Relaxed structures: Hf4Ir3Cu

In Hf4Ir3Cu, one Cu atom in 4 was replaced by Mn, Ni or Zn. All runs used one cell of 32 atoms, in which the atoms and the lattice relaxed.

Hf4Ir3Cu (Pmm2), relaxed in r2SCAN:
{"group": "Pmm2", "cell": {"a": 3.168, "b": 4.386, "c": 10.178}, "sites": [["Cu", "1d", 0.5, 0.5, 0.9419], ["Hf", "1a", 0, 0, 0.0004], ["Hf", "1b", 0, 0.5, 0.7119], ["Hf", "1c", 0.5, 0, 0.5007], ["Hf", "1d", 0.5, 0.5, 0.2173], ["Ir", "1a", 0, 0, 0.2598], ["Ir", "1b", 0, 0.5, 0.4501], ["Ir", "1c", 0.5, 0, 0.7777]]}

Hf4Ir3Cu (Pmm2), relaxed in PBEsol:
{"group": "Pmm2", "cell": {"a": 3.139, "b": 4.372, "c": 10.117}, "sites": [["Cu", "1d", 0.5, 0.5, 0.9413], ["Hf", "1a", 0, 0, 0.0014], ["Hf", "1b", 0, 0.5, 0.7116], ["Hf", "1c", 0.5, 0, 0.5018], ["Hf", "1d", 0.5, 0.5, 0.2163], ["Ir", "1a", 0, 0, 0.2611], ["Ir", "1b", 0, 0.5, 0.4494], ["Ir", "1c", 0.5, 0, 0.777]]}

Mn substituting for Cu in Hf4Ir3Cu (Pmm2), 1 in 4, relaxed in r2SCAN:
{"group": "Fmm2", "cell": {"a": 8.825, "b": 12.593, "c": 20.263}, "sites": [["Cu", "4a", 0, 0, 0.4043], ["Cu", "8c", 0, 0.2439, 0.4044], ["Hf", "4a", 0, 0, 0.2664], ["Hf", "4a", 0, 0, 0.7725], ["Hf", "8b", 0.25, 0.25, 0.1252], ["Hf", "8c", 0, 0.1232, 0.0146], ["Hf", "8c", 0, 0.126, 0.5214], ["Hf", "8c", 0, 0.2498, 0.2657], ["Hf", "8d", 0.2483, 0, 0.1237], ["Hf", "16e", 0.2344, 0.1231, 0.8752], ["Ir", "8b", 0.25, 0.25, 0.4873], ["Ir", "8c", 0, 0.1234, 0.651], ["Ir", "8c", 0, 0.1258, 0.1488], ["Ir", "8d", 0.2454, 0, 0.4887], ["Ir", "16e", 0.2488, 0.1253, 0.2438], ["Mn", "4a", 0, 0, 0.8997]]}

Mn substituting for Cu in Hf4Ir3Cu (Pmm2), 1 in 4, relaxed in PBEsol:
{"group": "Fmm2", "cell": {"a": 8.781, "b": 12.496, "c": 20.15}, "sites": [["Cu", "4a", 0, 0, 0.4045], ["Cu", "8c", 0, 0.2424, 0.4044], ["Hf", "4a", 0, 0, 0.2672], ["Hf", "4a", 0, 0, 0.7729], ["Hf", "8b", 0.25, 0.25, 0.1246], ["Hf", "8c", 0, 0.1234, 0.0149], ["Hf", "8c", 0, 0.1259, 0.5215], ["Hf", "8c", 0, 0.2495, 0.2662], ["Hf", "8d", 0.2483, 0, 0.1232], ["Hf", "16e", 0.2346, 0.1234, 0.8748], ["Ir", "8b", 0.25, 0.25, 0.4872], ["Ir", "8c", 0, 0.1232, 0.6514], ["Ir", "8c", 0, 0.1258, 0.1492], ["Ir", "8d", 0.2456, 0, 0.4886], ["Ir", "16e", 0.2491, 0.1252, 0.2433], ["Mn", "4a", 0, 0, 0.9004]]}

Ni substituting for Cu in Hf4Ir3Cu (Pmm2), 1 in 4, relaxed in r2SCAN:
{"group": "Fmm2", "cell": {"a": 8.77, "b": 12.657, "c": 20.323}, "sites": [["Cu", "4a", 0, 0, 0.4038], ["Cu", "8c", 0, 0.244, 0.4038], ["Hf", "4a", 0, 0, 0.2667], ["Hf", "4a", 0, 0, 0.7689], ["Hf", "8b", 0.25, 0.25, 0.1247], ["Hf", "8c", 0, 0.1245, 0.0171], ["Hf", "8c", 0, 0.1251, 0.5198], ["Hf", "8c", 0, 0.2493, 0.266], ["Hf", "8d", 0.2493, 0, 0.1244], ["Hf", "16e", 0.24, 0.1237, 0.8752], ["Ir", "8b", 0.25, 0.25, 0.4862], ["Ir", "8c", 0, 0.1245, 0.6502], ["Ir", "8c", 0, 0.1251, 0.1495], ["Ir", "8d", 0.2492, 0, 0.487], ["Ir", "16e", 0.2498, 0.125, 0.745], ["Ni", "4a", 0, 0, 0.9025]]}

Ni substituting for Cu in Hf4Ir3Cu (Pmm2), 1 in 4, relaxed in PBEsol:
{"group": "Fmm2", "cell": {"a": 8.731, "b": 12.561, "c": 20.198}, "sites": [["Cu", "4a", 0, 0, 0.4041], ["Cu", "8c", 0, 0.2443, 0.404], ["Hf", "4a", 0, 0, 0.2672], ["Hf", "4a", 0, 0, 0.7693], ["Hf", "8b", 0.25, 0.25, 0.1242], ["Hf", "8c", 0, 0.1245, 0.0174], ["Hf", "8c", 0, 0.125, 0.5199], ["Hf", "8c", 0, 0.2493, 0.2665], ["Hf", "8d", 0.2493, 0, 0.124], ["Hf", "16e", 0.2412, 0.1237, 0.8749], ["Ir", "8b", 0.25, 0.25, 0.4863], ["Ir", "8c", 0, 0.1245, 0.6506], ["Ir", "8c", 0, 0.1251, 0.1499], ["Ir", "8d", 0.2492, 0, 0.487], ["Ir", "16e", 0.2498, 0.125, 0.7445], ["Ni", "4a", 0, 0, 0.9027]]}

Zn substituting for Cu in Hf4Ir3Cu (Pmm2), 1 in 4, relaxed in r2SCAN:
{"group": "Fmm2", "cell": {"a": 8.776, "b": 12.681, "c": 20.413}, "sites": [["Cu", "4a", 0, 0, 0.4044], ["Cu", "8c", 0, 0.2455, 0.9044], ["Hf", "4a", 0, 0, 0.2658], ["Hf", "4a", 0, 0, 0.7648], ["Hf", "8b", 0.25, 0.25, 0.1247], ["Hf", "8c", 0, 0.125, 0.5187], ["Hf", "8c", 0, 0.1256, 0.0205], ["Hf", "8c", 0, 0.2496, 0.7663], ["Hf", "8d", 0.2492, 0, 0.6246], ["Hf", "16e", 0.2438, 0.1262, 0.3743], ["Ir", "8b", 0.25, 0.25, 0.4865], ["Ir", "8c", 0, 0.1249, 0.1502], ["Ir", "8c", 0, 0.1254, 0.6496], ["Ir", "8d", 0.2495, 0, 0.9859], ["Ir", "16e", 0.2499, 0.125, 0.245], ["Zn", "4a", 0, 0, 0.9047]]}

Zn substituting for Cu in Hf4Ir3Cu (Pmm2), 1 in 4, relaxed in PBEsol:
{"group": "Fmm2", "cell": {"a": 8.744, "b": 12.559, "c": 20.295}, "sites": [["Cu", "4a", 0, 0, 0.4047], ["Cu", "8c", 0, 0.2455, 0.9047], ["Hf", "4a", 0, 0, 0.2664], ["Hf", "4a", 0, 0, 0.7652], ["Hf", "8b", 0.25, 0.25, 0.1241], ["Hf", "8c", 0, 0.125, 0.5189], ["Hf", "8c", 0, 0.1255, 0.0207], ["Hf", "8c", 0, 0.2496, 0.7668], ["Hf", "8d", 0.2492, 0, 0.6241], ["Hf", "16e", 0.2446, 0.1261, 0.3738], ["Ir", "8b", 0.25, 0.25, 0.4869], ["Ir", "8c", 0, 0.1249, 0.1507], ["Ir", "8c", 0, 0.1254, 0.65], ["Ir", "8d", 0.2496, 0, 0.9864], ["Ir", "16e", 0.2499, 0.1251, 0.2444], ["Zn", "4a", 0, 0, 0.9049]]}
